Relaxed structures from a DFT study of a free-standing (10-10) film of 6 cation layers cut from wurtzite (P63mc) ZnO; in-plane lattice relaxed, with areas as cut, bare

They can include metastable forms, forms that only their symmetry keeps from distorting, and reference structures, such as a clean host or a free molecule. Many lattices were held, and may come from another functional. Learned potentials proposed many of the starting structures, and made any amorphous part.

A film (12 O and 12 Zn atoms), relaxed in r2SCAN+rVV10 with the lattice free:
24
Lattice="3.271 -0.0008 0 -0.0013 5.2297 0 0 0 28.7" pbc="T T F"
O 0.007 1.982 7.009
Zn 0.009 0.161 7.327
Zn 1.642 2.594 7.784
O 1.642 4.569 7.901
O 1.645 1.943 9.738
Zn 1.644 5.208 9.821
Zn 0.01 2.557 10.625
O 0.008 4.543 10.664
O 0.008 1.925 12.508
Zn 0.008 5.177 12.538
Zn 1.644 2.555 13.404
O 1.643 4.536 13.425
O 1.636 1.921 15.275
Zn 1.637 5.169 15.296
Zn 0.001 2.562 16.161
O 0.001 4.539 16.192
O 3.265 1.925 18.035
Zn 3.265 5.168 18.075
Zn 1.629 2.59 18.879
O 1.629 4.554 18.962
O 1.627 1.95 20.799
Zn 1.626 5.204 20.916
Zn 3.262 2.771 21.374
O 3.261 4.591 21.691
